Relaxed structures: R-3c LaCuO3(10-14) on P-4m2 AlInP2(112) [zincblende (110)]

1 cell of LaCuO3(10-14) on 1 of AlInP2(112), with [1-210] along [1-10]; the film is strained by +4.4% and +3.4% in the plane and −2.6% along its normal. The learned potential PET-MAD placed the film on the substrate, for up to three pairs of terminations. DFT then relaxed up to 6 Å on each side of the interface, with the rest of the substrate held and the rest of the film rigid, and the same atoms of each slab alone.

The interface (9 Al, 10 Cu, 9 In, 10 La, 30 O and 18 P atoms), relaxed in r2SCAN+rVV10:
86
Lattice="5.6563 0 0 0 8.0216 0 0 0 44.8" pbc="T T F"
P 4.181 5.844 7.264
P 3.98 2.04 7.427
In 5.264 7.989 7.943
Al 5.234 3.911 7.99
In 2.826 5.938 9.44
Al 2.815 1.945 9.488
P 1.394 3.85 9.466
P 1.422 0.022 9.658
P 4.225 1.855 11.441
In 5.631 3.963 11.583
P 4.2 6.053 11.611
Al 5.641 7.956 11.574
P 1.414 7.875 13.465
In 2.828 1.949 13.555
P 1.414 4.045 13.645
Al 2.828 5.96 13.555
P 4.242 5.881 15.47
Al 0 3.966 15.56
In 0 7.977 15.56
P 4.242 2.051 15.65
P 1.414 3.887 17.476
Al 2.828 1.972 17.566
In 2.828 5.983 17.566
P 1.414 0.057 17.656
P 4.25 1.891 19.455
In 0.018 3.972 19.596
P 4.266 6.072 19.64
Al 0.005 8.002 19.575
Al 2.807 5.979 21.505
P 1.455 7.931 21.47
In 2.859 2.035 21.551
P 1.37 4.091 21.748
P 4.11 5.892 23.48
In 5.62 7.952 23.48
P 4.311 2.106 23.612
Al 0.04 4.077 23.765
O 3.039 5.97 24.678
O 3.219 2.002 24.789
O 0.664 4.2 25.372
O 0.637 7.928 25.496
Cu 0.31 6.021 26.02
Cu 0.113 1.539 26.32
La 2.967 4 26.34
La 3.026 7.93 26.314
O 4.4 5.864 27.234
O 1.799 1.746 27.33
O 4.632 2.541 27.354
O 1.693 6.215 27.475
O 3.496 0.112 28.732
Cu 3.136 6.015 28.749
Cu 3.082 2.012 28.764
O 2.688 3.93 28.778
La 0.21 3.915 28.914
La 0.313 7.857 28.966
O 4.654 5.777 29.922
O 1.487 1.727 30.001
O 4.361 2.302 30.202
O 1.817 6.282 30.174
La 3.088 0.009 31.436
O 5.6 0.009 31.435
Cu 0.259 2.015 31.436
O 0.571 4.018 31.436
La 3.083 4.02 31.436
Cu 0.257 6.026 31.436
O 1.835 1.805 32.602
O 4.339 5.815 32.602
O 1.533 6.292 32.807
O 4.67 2.312 32.96
O 3.426 0.032 34.034
La 0.24 0.075 34.033
Cu 3.08 6.075 34.031
Cu 3.106 2.056 34.051
La 0.195 4.122 34.101
O 2.78 4.087 34.092
O 1.579 1.842 35.089
O 1.672 6.337 35.21
O 4.511 5.849 35.583
O 4.362 2.288 35.748
La 2.991 0.099 36.605
O 5.583 0.08 36.613
O 0.506 4.066 36.561
Cu 0.343 2.063 36.683
La 2.876 4.084 36.678
Cu 0.385 6.103 36.689
O 1.956 1.993 37.607
O 1.977 6.183 37.658

The strained slab of R-3c LaCuO3(10-14) alone (10 Cu, 10 La and 30 O atoms), relaxed in r2SCAN+rVV10:
50
Lattice="5.6563 0 0 0 8.0216 0 0 0 25.6" pbc="T T F"
O 4.263 1.957 6.632
O 2.099 5.967 6.6
Cu 0.488 5.876 7.501
Cu 0.18 1.871 7.568
O 0.624 3.895 7.632
La 3.104 3.862 7.563
La 3.221 7.838 7.572
O 0.068 7.889 7.636
O 4.492 5.705 8.432
O 1.873 1.702 8.493
O 1.631 6.149 9.133
O 4.684 2.123 9.155
La 0.324 3.994 10.141
O 2.863 4.012 10.139
O 3.427 7.918 10.143
La 0.308 7.958 10.149
Cu 3.105 1.964 10.167
Cu 3.16 5.971 10.168
O 1.5 1.788 11.261
O 4.728 5.766 11.257
O 4.284 2.175 11.682
O 1.856 6.218 11.652
La 3.134 0.021 12.771
O 5.646 0.021 12.77
Cu 0.304 2.026 12.771
O 0.617 4.03 12.771
La 3.128 4.032 12.771
Cu 0.303 6.037 12.771
O 1.881 1.817 13.937
O 4.385 5.826 13.937
O 1.578 6.303 14.142
O 4.716 2.323 14.295
O 3.472 0.044 15.369
La 0.285 0.087 15.368
Cu 3.152 2.068 15.386
La 0.24 4.133 15.436
O 2.826 4.099 15.427
Cu 3.126 6.087 15.366
O 1.625 1.853 16.424
O 1.718 6.349 16.545
O 4.556 5.86 16.918
O 4.408 2.3 17.083
La 3.037 0.11 17.94
O 5.629 0.091 17.948
O 0.551 4.077 17.896
Cu 0.388 2.074 18.018
La 2.922 4.096 18.013
Cu 0.431 6.114 18.024
O 2.001 2.004 18.942
O 2.023 6.194 18.993

The interface (9 Al, 10 Cu, 9 In, 10 La, 30 O and 18 P atoms), relaxed in r2SCAN+rVV10:
86
Lattice="5.6563 0 0 0 8.0216 0 0 0 43.2" pbc="T T F"
P 4.181 5.844 6.589
P 3.98 2.04 6.751
Al 5.234 3.911 7.314
In 5.264 7.989 7.268
Al 2.815 1.945 8.812
P 1.394 3.85 8.79
In 2.826 5.938 8.764
P 1.422 0.022 8.983
P 4.225 1.855 10.765
In 5.631 3.963 10.908
P 4.2 6.053 10.935
Al 5.641 7.956 10.899
P 1.414 7.875 12.79
In 2.828 1.949 12.88
Al 2.828 5.96 12.88
P 1.414 4.045 12.97
P 4.242 5.881 14.795
Al 0 3.966 14.885
In 0 7.977 14.885
P 4.242 2.051 14.975
P 1.414 3.887 16.8
Al 2.828 1.972 16.89
In 2.828 5.983 16.89
P 1.414 0.057 16.98
P 4.217 1.892 18.845
In 0.035 3.95 18.935
P 4.297 6.065 18.928
Al 0.001 8.014 18.895
Al 2.854 5.958 20.78
P 1.483 7.895 20.774
In 2.769 2.061 20.959
P 1.36 4.146 21.096
P 4.213 5.728 22.741
In 5.59 7.926 22.721
P 4.174 1.917 23.047
Al 0.082 3.72 23.219
O 3.012 5.874 23.835
O 1.352 2.621 23.887
O 0.488 7.86 24.843
O 5.356 4.221 24.995
Cu 0.039 1.992 25.121
Cu 0.076 6.042 25.069
La 2.856 3.889 25.338
La 2.855 7.898 25.342
O 4.225 1.683 26.267
O 1.623 5.766 26.338
O 4.339 6.368 26.518
O 1.356 2.189 26.568
O 2.53 0.05 27.815
Cu 2.907 1.999 27.803
O 3.26 3.97 27.785
Cu 2.888 6.024 27.793
La 0.096 3.972 27.871
La 0.035 8 27.864
O 4.504 1.788 28.956
O 1.328 5.775 28.962
O 1.617 2.308 29.247
O 4.168 6.305 29.221
O 0.385 0.046 30.422
La 2.897 0.048 30.422
Cu 0.071 2.053 30.423
La 2.902 4.058 30.423
O 5.414 4.059 30.422
Cu 0.073 6.064 30.423
O 4.153 1.843 31.588
O 1.649 5.855 31.589
O 1.317 2.311 31.942
O 4.487 6.32 31.944
Cu 2.883 2.097 33.046
Cu 2.919 6.108 33.045
La 0.072 0.09 33.055
O 2.592 0.103 33.074
La 0.073 4.101 33.055
O 3.211 4.115 33.074
O 4.425 1.908 34.075
O 1.381 5.918 34.075
O 1.576 2.389 34.764
O 4.228 6.402 34.765
O 0.378 0.186 35.594
La 2.846 0.223 35.648
La 2.959 4.236 35.648
O 5.428 4.199 35.592
Cu 5.566 2.207 35.676
Cu 0.236 6.219 35.679
O 3.963 2.11 36.599
O 1.837 6.12 36.605

The strained slab of R-3c LaCuO3(10-14) alone (10 Cu, 10 La and 30 O atoms), relaxed in r2SCAN+rVV10:
50
Lattice="5.6563 0 0 0 8.0216 0 0 0 25.6" pbc="T T F"
O 1.826 1.984 6.646
O 3.992 5.996 6.646
Cu 0.234 1.896 7.567
La 2.967 3.872 7.593
Cu 5.584 5.908 7.571
La 2.849 7.882 7.593
O 5.462 3.916 7.661
O 0.352 7.919 7.66
O 4.21 1.727 8.495
O 1.61 5.738 8.5
O 1.371 2.148 9.17
O 4.436 6.159 9.174
Cu 2.931 1.986 10.193
La 0.066 3.992 10.168
O 3.176 3.978 10.168
Cu 2.874 5.998 10.193
La 0.085 8.007 10.167
O 2.632 8.002 10.168
O 4.529 1.802 11.283
O 1.273 5.816 11.28
O 1.709 2.203 11.698
O 4.083 6.211 11.701
O 0.387 0.038 12.787
La 2.898 0.04 12.787
Cu 0.073 2.046 12.788
La 2.904 4.051 12.788
O 5.415 4.051 12.787
Cu 0.074 6.056 12.788
O 4.154 1.835 13.953
O 1.65 5.847 13.954
O 1.319 2.303 14.307
O 4.488 6.312 14.309
La 0.073 0.082 15.42
O 2.594 0.095 15.439
Cu 2.884 2.09 15.411
La 0.075 4.093 15.421
O 3.212 4.108 15.439
Cu 2.92 6.1 15.41
O 4.426 1.9 16.44
O 1.383 5.91 16.441
O 1.577 2.381 17.13
O 4.229 6.394 17.13
O 0.38 0.178 17.959
La 2.847 0.215 18.014
Cu 5.568 2.2 18.041
La 2.961 4.228 18.013
O 5.429 4.191 17.957
Cu 0.238 6.211 18.044
O 3.965 2.102 18.964
O 1.838 6.112 18.97
